Relaxed structures from a DFT study of B on C's site at the Si core of the Frank partial of vacancy type in SiC (P63mc)

They can include metastable forms and reference structures, such as a clean host or a free molecule. Learned potentials proposed many of the starting structures, and made any amorphous part.

The defect in the perfect supercell (BC383Si384, charge +1), relaxed in r2SCAN:
768
Lattice="15.992 -20.1532 0 15.992 20.1532 0 0 0 12.3107" pbc="T T T"
Si 17.816 -17.593 0.038
C 17.786 -15.716 0.009
C 15.992 -13.224 -0.001
C 21.321 -13.224 0.003
Si 19.546 -12.589 0.002
C 8.884 -10.7 -0.001
C 19.546 -10.696 0.001
Si 10.66 -10.073 -0.001
Si 15.992 -10.07 0
Si 21.323 -10.074 0.001
C 10.661 -8.186 0
C 15.992 -8.184 0
C 21.323 -8.187 0
Si 7.108 -7.559 0
Si 12.438 -7.554 0
Si 17.769 -7.553 0
Si 23.1 -7.557 0
C 7.108 -5.664 0.001
C 12.438 -5.661 0
C 17.769 -5.66 0
C 23.1 -5.662 -0.001
Si 5.331 -5.043 0.001
Si 10.661 -5.038 0
Si 15.992 -5.036 0
Si 21.323 -5.038 -0.001
C 5.33 -3.153 0.003
C 10.661 -3.15 0.001
C 15.992 -3.148 0
C 21.324 -3.149 -0.001
Si 3.552 -2.527 0.003
Si 8.884 -2.52 0.002
Si 14.215 -2.518 0.001
Si 19.547 -2.518 -0.001
C 3.551 -0.629 0.005
C 8.883 -0.625 0.004
C 14.215 -0.624 0.001
C 19.548 -0.624 -0.001
Si 5.328 -0.005 0.006
Si 10.661 -0.001 0.003
Si 15.993 0 0.001
C 5.327 1.887 0.007
C 10.66 1.887 0.003
C 15.992 1.888 0
Si 7.11 2.52 0.006
Si 12.438 2.519 0.002
Si 17.769 2.519 -0.001
C 7.105 4.413 0.004
C 12.437 4.413 0.001
C 17.769 4.412 -0.001
Si 5.329 5.043 0.004
Si 10.66 5.038 0.002
Si 15.992 5.036 0
C 10.66 6.925 0.002
C 15.992 6.924 0
Si 8.884 7.558 0.002
Si 14.215 7.555 0
Si 19.546 7.555 -0.001
C 14.215 9.448 0
C 19.546 9.449 0
C 8.884 9.451 0.001
Si 10.661 10.074 0.001
Si 15.992 10.071 0
Si 21.323 10.074 0
C 10.661 11.962 0
C 15.992 11.959 0
C 21.324 11.961 0
Si 12.438 12.59 0
Si 17.769 12.589 0.001
C 12.438 14.485 -0.001
C 17.77 14.482 0.001
Si 15.992 15.103 0
C 15.992 16.99 0.001
Si 15.996 20.098 0.003
Si 13.323 -15.102 1.534
C 13.326 -13.219 1.537
C 18.659 -13.215 1.545
Si 11.547 -12.589 1.535
Si 16.88 -12.587 1.539
C 11.549 -10.697 1.537
C 16.88 -10.695 1.538
C 22.211 -10.699 1.54
Si 7.996 -10.077 1.538
Si 13.326 -10.072 1.538
Si 18.658 -10.072 1.54
C 7.996 -8.189 1.539
C 13.326 -8.185 1.538
C 18.658 -8.185 1.539
C 23.988 -8.189 1.539
Si 9.773 -7.556 1.539
Si 15.103 -7.553 1.539
Si 20.435 -7.555 1.539
Si 25.765 -7.559 1.539
C 9.773 -5.662 1.539
C 15.103 -5.66 1.539
C 20.435 -5.661 1.538
C 25.766 -5.664 1.538
Si 7.996 -5.04 1.54
Si 13.326 -5.037 1.539
Si 18.658 -5.037 1.538
Si 23.989 -5.04 1.538
C 2.67 -3.163 1.542
C 7.995 -3.151 1.541
C 23.99 -3.15 1.537
C 29.318 -3.162 1.541
C 13.326 -3.149 1.54
C 18.658 -3.149 1.538
Si 6.219 -2.522 1.542
Si 11.55 -2.519 1.54
Si 16.881 -2.518 1.539
Si 22.212 -2.519 1.537
Si 27.544 -2.524 1.536
C 6.218 -0.626 1.543
C 11.549 -0.624 1.541
C 16.881 -0.624 1.539
C 22.214 -0.624 1.537
C 27.545 -0.627 1.536
Si 2.662 -0.01 1.545
Si 7.996 -0.002 1.543
Si 13.327 -0.001 1.54
Si 18.659 0 1.538
Si 23.992 0 1.537
Si 29.33 -0.008 1.533
C 7.995 1.887 1.543
C 13.326 1.888 1.54
C 18.658 1.888 1.538
C 23.991 1.888 1.535
C 29.322 1.884 1.528
Si 9.774 2.519 1.542
Si 15.103 2.519 1.539
Si 20.435 2.519 1.537
Si 25.768 2.521 1.533
C 4.444 4.416 1.546
C 9.771 4.413 1.541
C 15.103 4.412 1.539
C 20.435 4.413 1.537
C 25.767 4.415 1.534
Si 7.995 5.039 1.542
Si 13.326 5.037 1.54
Si 18.657 5.037 1.538
Si 23.988 5.039 1.534
C 7.995 6.926 1.541
C 13.326 6.924 1.54
C 18.658 6.924 1.538
C 23.989 6.926 1.537
Si 6.219 7.561 1.542
Si 11.55 7.556 1.54
Si 16.881 7.555 1.539
Si 22.211 7.557 1.537
C 11.549 9.45 1.54
C 16.881 9.448 1.539
C 22.212 9.451 1.538
Si 7.996 10.077 1.54
Si 13.327 10.072 1.54
Si 18.658 10.072 1.539
C 13.326 11.96 1.539
C 18.658 11.96 1.539
Si 15.104 12.588 1.539
Si 20.435 12.591 1.54
C 15.104 14.482 1.54
C 20.436 14.485 1.54
Si 13.327 15.104 1.54
Si 18.659 15.105 1.54
Si 16.884 17.613 1.546
Si 15.12 -17.595 1.598
C 15.103 -15.713 1.558
Si 18.661 -15.096 1.55
C 0.896 -0.66 1.553
C 2.681 1.886 1.562
Si 4.457 2.523 1.555
C 16.001 -18.266 3.106
Si 17.778 -17.628 3.097
C 17.771 -15.733 3.084
Si 15.996 -15.095 3.085
C 10.663 -13.225 3.075
C 15.995 -13.213 3.082
C 21.323 -13.224 3.081
Si 14.215 -12.588 3.076
Si 19.547 -12.586 3.083
C 8.885 -10.7 3.077
C 14.215 -10.696 3.077
C 19.546 -10.695 3.08
Si 10.661 -10.074 3.077
Si 15.992 -10.071 3.078
Si 21.324 -10.073 3.079
C 10.661 -8.187 3.077
C 15.992 -8.184 3.078
C 21.323 -8.186 3.078
Si 7.108 -7.558 3.078
Si 12.438 -7.554 3.078
Si 17.769 -7.553 3.078
Si 23.1 -7.557 3.078
C 7.108 -5.664 3.079
C 12.438 -5.661 3.078
C 17.769 -5.66 3.078
C 23.1 -5.662 3.077
Si 5.331 -5.042 3.079
Si 10.661 -5.038 3.078
Si 15.992 -5.036 3.078
Si 21.323 -5.038 3.077
Si 26.654 -5.042 3.076
C 5.331 -3.153 3.081
C 26.655 -3.152 3.076
C 10.661 -3.15 3.079
C 15.992 -3.148 3.078
C 21.324 -3.149 3.076
Si 3.554 -2.524 3.08
Si 8.884 -2.52 3.08
Si 14.215 -2.518 3.078
Si 19.547 -2.518 3.077
Si 24.878 -2.521 3.075
C 3.556 -0.628 3.083
C 8.883 -0.625 3.081
C 14.215 -0.624 3.079
C 19.548 -0.624 3.077
C 24.88 -0.625 3.075
C 30.211 -0.629 3.075
Si 0.005 -0.008 3.077
Si 5.332 -0.004 3.084
Si 10.661 -0.001 3.081
Si 15.992 0 3.078
Si 21.325 0 3.076
Si 26.658 -0.003 3.075
C 5.337 1.887 3.089
C 10.66 1.888 3.081
C 15.992 1.888 3.078
C 21.325 1.888 3.075
C 26.658 1.887 3.07
Si 7.113 2.52 3.085
Si 12.438 2.519 3.079
Si 17.769 2.519 3.077
Si 23.101 2.52 3.074
Si 28.435 2.526 3.081
C 7.108 4.414 3.082
C 12.437 4.413 3.079
C 17.769 4.413 3.077
C 23.101 4.414 3.074
C 28.432 4.416 3.075
Si 5.332 5.043 3.085
Si 10.661 5.038 3.079
Si 15.992 5.036 3.077
Si 21.323 5.037 3.075
Si 26.652 5.041 3.072
C 10.66 6.925 3.079
C 15.992 6.924 3.078
C 21.323 6.925 3.076
Si 8.884 7.558 3.079
Si 14.215 7.555 3.078
Si 19.546 7.556 3.077
Si 24.876 7.559 3.075
C 14.215 9.449 3.078
C 19.547 9.449 3.078
C 8.884 9.451 3.079
Si 10.661 10.074 3.079
Si 15.992 10.071 3.078
Si 21.323 10.074 3.078
C 10.661 11.962 3.078
C 15.992 11.959 3.078
C 21.323 11.962 3.078
Si 12.438 12.591 3.079
Si 17.769 12.59 3.079
C 12.438 14.485 3.079
C 17.769 14.484 3.079
Si 15.991 15.104 3.08
C 15.991 16.99 3.082
Si 14.217 17.626 3.076
Si 15.108 -17.63 4.63
C 15.106 -15.736 4.618
Si 13.328 -15.109 4.613
Si 18.66 -15.109 4.623
C 13.328 -13.223 4.614
C 18.659 -13.221 4.62
Si 11.55 -12.592 4.614
Si 16.883 -12.585 4.619
C 11.55 -10.699 4.615
C 16.882 -10.693 4.617
C 22.211 -10.699 4.618
Si 7.996 -10.077 4.616
Si 13.326 -10.072 4.616
Si 18.658 -10.07 4.618
C 7.996 -8.189 4.617
C 13.326 -8.185 4.616
C 18.658 -8.184 4.617
C 23.988 -8.188 4.617
Si 9.773 -7.556 4.617
Si 15.103 -7.553 4.617
Si 20.435 -7.554 4.617
Si 25.765 -7.559 4.617
C 9.773 -5.662 4.617
C 15.103 -5.66 4.616
C 20.435 -5.66 4.616
C 25.765 -5.664 4.615
Si 7.996 -5.04 4.617
Si 13.326 -5.037 4.617
Si 18.658 -5.037 4.616
Si 23.989 -5.039 4.615
C 2.665 -3.154 4.619
C 7.996 -3.151 4.619
C 23.989 -3.15 4.615
C 29.319 -3.154 4.615
C 13.326 -3.149 4.617
C 18.658 -3.148 4.616
Si 6.219 -2.522 4.619
Si 11.55 -2.519 4.618
Si 16.881 -2.518 4.616
Si 22.212 -2.519 4.615
Si 27.543 -2.522 4.614
C 0.89 -0.629 4.619
C 6.219 -0.626 4.622
C 11.549 -0.624 4.619
C 16.881 -0.624 4.617
C 22.213 -0.624 4.614
C 27.545 -0.626 4.614
Si 2.666 -0.004 4.622
Si 7.996 -0.002 4.621
Si 13.327 -0.001 4.618
Si 18.659 0 4.616
Si 23.991 -0.001 4.614
Si 29.322 -0.004 4.614
C 2.671 1.887 4.628
C 7.997 1.887 4.623
C 13.326 1.888 4.618
C 18.658 1.888 4.615
C 23.991 1.888 4.611
C 29.323 1.888 4.611
Si 4.446 2.52 4.626
Si 9.774 2.519 4.62
Si 15.103 2.519 4.617
Si 20.434 2.519 4.614
Si 25.766 2.522 4.614
C 4.443 4.415 4.622
C 9.772 4.413 4.619
C 15.103 4.412 4.617
C 20.435 4.413 4.614
C 25.766 4.414 4.611
Si 7.996 5.039 4.62
Si 13.326 5.037 4.617
Si 18.657 5.037 4.615
Si 23.987 5.039 4.612
C 7.995 6.927 4.619
C 13.326 6.924 4.617
C 18.658 6.924 4.616
C 23.989 6.926 4.614
Si 6.22 7.561 4.619
Si 11.55 7.556 4.618
Si 16.881 7.555 4.616
Si 22.211 7.557 4.615
C 11.549 9.45 4.617
C 16.881 9.448 4.617
C 22.212 9.451 4.616
Si 7.997 10.077 4.618
Si 13.327 10.072 4.617
Si 18.658 10.073 4.617
C 13.326 11.96 4.617
C 18.658 11.961 4.617
Si 15.103 12.589 4.617
Si 20.434 12.593 4.617
C 15.102 14.483 4.618
C 20.434 14.488 4.618
Si 13.327 15.109 4.616
Si 18.657 15.109 4.617
Si 16.88 17.628 4.617
C 26.653 1.888 6.148
C 28.43 4.415 6.149
C 15.994 -18.266 6.152
Si 17.769 -17.633 6.162
C 17.769 -15.737 6.159
Si 15.994 -15.107 6.155
C 10.662 -13.225 6.152
C 15.994 -13.22 6.154
C 21.323 -13.225 6.159
Si 14.216 -12.589 6.153
Si 19.547 -12.59 6.158
C 8.885 -10.7 6.154
C 14.216 -10.696 6.154
C 19.546 -10.697 6.157
Si 10.661 -10.074 6.154
Si 15.992 -10.07 6.155
Si 21.323 -10.074 6.157
C 10.661 -8.187 6.155
C 15.992 -8.183 6.155
C 21.323 -8.186 6.156
Si 7.107 -7.558 6.156
Si 12.438 -7.554 6.155
Si 17.769 -7.553 6.156
Si 23.1 -7.557 6.155
C 7.107 -5.663 6.156
C 12.438 -5.66 6.155
C 17.769 -5.659 6.155
C 23.1 -5.662 6.154
Si 5.33 -5.042 6.156
Si 10.661 -5.038 6.156
Si 15.992 -5.036 6.155
Si 21.323 -5.038 6.154
Si 26.653 -5.041 6.154
C 5.33 -3.152 6.158
C 26.654 -3.152 6.153
C 10.661 -3.149 6.157
C 15.992 -3.148 6.155
C 21.324 -3.149 6.154
Si 3.553 -2.523 6.158
Si 8.884 -2.52 6.157
Si 14.215 -2.518 6.156
Si 19.547 -2.518 6.154
Si 24.877 -2.52 6.153
C 3.554 -0.627 6.161
C 8.884 -0.625 6.16
C 14.215 -0.624 6.157
C 19.547 -0.624 6.154
C 24.878 -0.625 6.153
C 30.208 -0.627 6.153
Si 0.001 -0.003 6.155
Si 5.33 -0.002 6.162
Si 10.661 -0.001 6.159
Si 15.993 0 6.156
Si 21.324 -0.001 6.154
Si 26.654 -0.002 6.152
C 5.332 1.887 6.163
C 10.66 1.887 6.159
C 15.992 1.888 6.155
C 21.324 1.888 6.152
Si 7.108 2.52 6.161
Si 12.438 2.519 6.158
Si 17.769 2.519 6.155
Si 23.099 2.52 6.152
Si 28.428 2.521 6.15
C 7.106 4.414 6.159
C 12.437 4.413 6.157
C 17.769 4.412 6.154
C 23.1 4.414 6.151
Si 5.331 5.041 6.159
Si 10.661 5.038 6.157
Si 15.992 5.036 6.155
Si 21.322 5.038 6.152
Si 26.653 5.041 6.15
C 10.66 6.925 6.157
C 15.992 6.924 6.155
C 21.323 6.925 6.154
Si 8.885 7.558 6.157
Si 14.215 7.555 6.156
Si 19.546 7.556 6.154
Si 24.876 7.559 6.153
C 14.215 9.448 6.156
C 19.547 9.45 6.155
C 8.884 9.452 6.157
Si 10.662 10.074 6.156
Si 15.992 10.072 6.156
Si 21.323 10.075 6.155
C 10.661 11.963 6.155
C 15.992 11.959 6.155
C 21.323 11.963 6.155
Si 12.438 12.592 6.155
Si 17.769 12.591 6.156
C 12.438 14.487 6.154
C 17.768 14.486 6.156
Si 15.991 15.108 6.155
C 15.991 16.998 6.155
Si 14.215 17.63 6.154
Si 15.101 -17.631 7.679
C 15.102 -15.735 7.688
Si 13.325 -15.11 7.688
Si 18.656 -15.11 7.696
C 13.327 -13.223 7.691
C 18.657 -13.223 7.696
Si 11.549 -12.592 7.691
Si 16.882 -12.585 7.692
C 11.55 -10.698 7.693
C 16.881 -10.694 7.693
C 22.211 -10.7 7.696
Si 7.996 -10.077 7.693
Si 13.326 -10.072 7.693
Si 18.658 -10.071 7.695
C 7.996 -8.188 7.694
C 13.326 -8.185 7.693
C 18.658 -8.184 7.694
C 23.988 -8.189 7.694
Si 9.772 -7.556 7.694
Si 15.103 -7.553 7.694
Si 20.435 -7.554 7.695
Si 25.765 -7.559 7.694
C 9.773 -5.662 7.695
C 15.103 -5.66 7.694
C 20.435 -5.661 7.694
C 25.765 -5.664 7.693
Si 7.995 -5.04 7.695
Si 13.326 -5.037 7.694
Si 18.658 -5.037 7.694
Si 23.989 -5.04 7.693
C 2.665 -3.154 7.696
C 7.995 -3.15 7.696
C 23.989 -3.151 7.692
C 29.318 -3.154 7.691
C 13.327 -3.149 7.695
C 18.658 -3.148 7.694
Si 6.218 -2.522 7.697
Si 11.55 -2.519 7.695
Si 16.881 -2.518 7.694
Si 22.212 -2.519 7.693
Si 27.542 -2.522 7.691
C 0.888 -0.63 7.693
C 6.218 -0.626 7.699
C 11.55 -0.624 7.697
C 16.882 -0.624 7.694
C 22.212 -0.625 7.692
C 27.542 -0.626 7.69
Si 2.663 -0.003 7.7
Si 7.995 -0.002 7.699
Si 13.327 -0.001 7.696
Si 18.659 0 7.694
Si 23.988 -0.001 7.691
Si 29.319 -0.002 7.691
C 2.665 1.888 7.7
C 7.993 1.887 7.7
C 13.326 1.887 7.696
C 18.659 1.888 7.693
C 23.986 1.888 7.688
C 29.315 1.889 7.683
Si 4.44 2.521 7.7
Si 9.773 2.519 7.699
Si 15.104 2.519 7.695
Si 20.435 2.519 7.692
Si 25.76 2.521 7.686
C 4.44 4.415 7.698
C 9.771 4.413 7.697
C 15.103 4.412 7.694
C 20.435 4.413 7.692
C 25.764 4.415 7.688
Si 7.995 5.039 7.696
Si 13.326 5.037 7.695
Si 18.657 5.037 7.693
Si 23.987 5.039 7.69
C 7.995 6.926 7.697
C 13.326 6.924 7.695
C 18.658 6.924 7.693
C 23.988 6.927 7.691
Si 6.22 7.56 7.696
Si 11.55 7.556 7.695
Si 16.881 7.555 7.694
Si 22.211 7.557 7.692
C 11.549 9.45 7.695
C 16.881 9.448 7.694
C 22.212 9.451 7.693
Si 7.996 10.077 7.696
Si 13.327 10.072 7.695
Si 18.658 10.072 7.694
C 13.326 11.96 7.694
C 18.658 11.961 7.694
Si 15.103 12.589 7.694
Si 20.434 12.593 7.695
C 15.102 14.483 7.692
C 20.434 14.488 7.695
Si 13.326 15.109 7.692
Si 18.657 15.109 7.695
Si 16.879 17.627 7.694
C 15.987 -18.266 9.193
Si 17.759 -17.628 9.235
C 17.765 -15.734 9.236
Si 15.987 -15.099 9.224
C 10.66 -13.224 9.229
C 15.993 -13.214 9.227
C 21.321 -13.225 9.236
Si 14.214 -12.587 9.229
Si 19.546 -12.588 9.232
C 8.884 -10.7 9.232
C 14.215 -10.695 9.231
C 19.546 -10.697 9.233
Si 10.66 -10.073 9.231
Si 15.992 -10.071 9.232
Si 21.323 -10.074 9.234
C 10.661 -8.186 9.232
C 15.992 -8.184 9.233
C 21.323 -8.187 9.233
Si 7.107 -7.558 9.233
Si 12.438 -7.554 9.233
Si 17.769 -7.553 9.233
Si 23.1 -7.557 9.233
C 7.107 -5.664 9.234
C 12.438 -5.66 9.233
C 17.769 -5.66 9.233
C 23.1 -5.662 9.232
Si 5.33 -5.042 9.234
Si 10.661 -5.038 9.233
Si 15.992 -5.036 9.233
Si 21.323 -5.038 9.232
Si 26.654 -5.043 9.231
C 5.33 -3.152 9.236
C 26.653 -3.153 9.23
C 10.661 -3.15 9.234
C 15.992 -3.148 9.233
C 21.324 -3.15 9.232
Si 3.552 -2.525 9.235
Si 8.884 -2.52 9.235
Si 14.216 -2.518 9.234
Si 19.547 -2.518 9.232
Si 24.877 -2.521 9.231
C 3.552 -0.627 9.238
C 8.883 -0.625 9.237
C 14.216 -0.624 9.234
C 19.547 -0.624 9.232
C 24.877 -0.626 9.23
C 30.207 -0.629 9.229
Si 5.329 -0.005 9.24
Si 10.661 -0.002 9.236
Si 15.993 0 9.234
Si 21.324 -0.001 9.232
Si 26.653 -0.001 9.228
C 5.325 1.886 9.239
C 10.66 1.887 9.236
C 15.992 1.888 9.233
C 21.324 1.888 9.231
C 26.643 1.887 9.221
Si 7.108 2.521 9.24
Si 12.438 2.519 9.235
Si 17.769 2.519 9.233
Si 23.1 2.52 9.23
Si 28.417 2.522 9.216
C 7.105 4.413 9.237
C 12.437 4.413 9.234
C 17.769 4.412 9.232
C 23.101 4.414 9.229
C 28.426 4.417 9.224
Si 5.329 5.042 9.233
Si 10.66 5.038 9.235
Si 15.992 5.036 9.233
Si 21.323 5.037 9.23
Si 26.651 5.042 9.226
C 10.66 6.925 9.235
C 15.992 6.924 9.233
C 21.323 6.925 9.232
Si 8.884 7.558 9.235
Si 14.215 7.555 9.233
Si 19.546 7.556 9.232
Si 24.875 7.56 9.23
C 14.215 9.448 9.233
C 19.547 9.449 9.233
C 8.884 9.451 9.234
Si 10.661 10.074 9.234
Si 15.992 10.071 9.233
Si 21.323 10.074 9.233
C 10.661 11.962 9.233
C 15.992 11.959 9.232
C 21.323 11.962 9.233
Si 12.438 12.59 9.232
Si 17.769 12.59 9.233
C 12.437 14.484 9.23
C 17.769 14.484 9.233
Si 15.99 15.103 9.231
C 15.989 16.989 9.228
Si 14.214 17.626 9.23
Si 15.991 20.15 9.234
Si 15.084 -17.609 10.724
C 29.29 1.887 10.745
C 15.093 -15.709 10.75
Si 13.322 -15.101 10.759
Si 18.656 -15.102 10.767
C 13.323 -13.216 10.768
C 18.657 -13.219 10.772
Si 11.546 -12.588 10.768
Si 16.878 -12.587 10.769
C 11.548 -10.696 10.77
C 16.88 -10.695 10.771
C 22.211 -10.7 10.773
Si 7.996 -10.077 10.771
Si 13.326 -10.072 10.771
Si 18.657 -10.072 10.773
C 7.996 -8.189 10.772
C 13.326 -8.185 10.771
C 18.657 -8.185 10.772
C 23.988 -8.189 10.772
Si 9.773 -7.556 10.772
Si 15.103 -7.553 10.772
Si 20.435 -7.555 10.772
Si 25.765 -7.559 10.772
C 9.773 -5.662 10.772
C 15.103 -5.66 10.772
C 20.435 -5.661 10.771
C 25.765 -5.665 10.771
Si 7.996 -5.04 10.773
Si 13.326 -5.037 10.772
Si 18.658 -5.037 10.771
Si 23.989 -5.04 10.771
C 2.669 -3.163 10.774
C 7.995 -3.151 10.774
C 23.989 -3.151 10.77
C 29.316 -3.164 10.765
C 13.327 -3.149 10.773
C 18.658 -3.149 10.771
Si 6.218 -2.522 10.775
Si 11.55 -2.519 10.773
Si 16.881 -2.518 10.772
Si 22.212 -2.519 10.771
Si 27.542 -2.524 10.768
C 0.894 -0.662 10.754
C 6.217 -0.626 10.777
C 11.549 -0.624 10.774
C 16.882 -0.624 10.772
C 22.213 -0.624 10.771
C 27.541 -0.628 10.766
Si 2.657 -0.01 10.78
Si 7.995 -0.003 10.776
Si 13.327 -0.001 10.774
Si 18.659 0 10.771
Si 23.991 -0.001 10.769
Si 29.322 -0.002 10.768
C 2.654 1.883 10.774
C 7.993 1.887 10.776
C 13.326 1.887 10.773
C 18.659 1.888 10.771
C 23.989 1.888 10.768
Si 4.447 2.525 10.782
Si 9.773 2.519 10.775
Si 15.104 2.519 10.773
Si 20.435 2.519 10.77
Si 25.766 2.521 10.766
C 4.441 4.415 10.776
C 9.771 4.413 10.774
C 15.103 4.412 10.772
C 20.435 4.413 10.77
C 25.767 4.415 10.767
Si 7.995 5.04 10.774
Si 13.326 5.037 10.773
Si 18.657 5.036 10.771
Si 23.988 5.039 10.768
C 7.995 6.926 10.774
C 13.326 6.924 10.773
C 18.658 6.924 10.771
C 23.989 6.926 10.77
Si 6.219 7.56 10.774
Si 11.55 7.556 10.773
Si 16.881 7.555 10.772
Si 22.211 7.557 10.77
C 11.549 9.45 10.773
C 16.881 9.448 10.772
C 22.212 9.451 10.771
Si 7.996 10.076 10.773
Si 13.327 10.072 10.772
Si 18.658 10.072 10.772
C 13.326 11.96 10.771
C 18.658 11.96 10.772
Si 15.104 12.588 10.772
Si 20.435 12.591 10.772
C 15.103 14.482 10.771
C 20.436 14.485 10.773
Si 13.326 15.103 10.768
Si 18.659 15.104 10.773
Si 16.881 17.611 10.764
B 15.966 -18.29 12.282
Si 15.985 -15.114 12.301
C 10.662 -13.224 12.308
Si 14.213 -12.588 12.306
C 14.215 -10.696 12.309
Si 26.655 -5.043 12.309
C 26.655 -3.153 12.309
Si 24.878 -2.521 12.308
C 30.188 -0.661 12.305
C 24.88 -0.625 12.308
Si 21.325 0 12.309
Si 26.659 -0.001 12.307
C 21.325 1.888 12.309
C 26.657 1.889 12.305
Si 23.101 2.52 12.307
Si 28.439 2.525 12.299
C 23.101 4.414 12.307
C 28.436 4.419 12.305
Si 21.323 5.037 12.308
Si 26.655 5.041 12.305
C 21.323 6.925 12.309
Si 24.876 7.559 12.308
Si 14.207 17.611 12.306
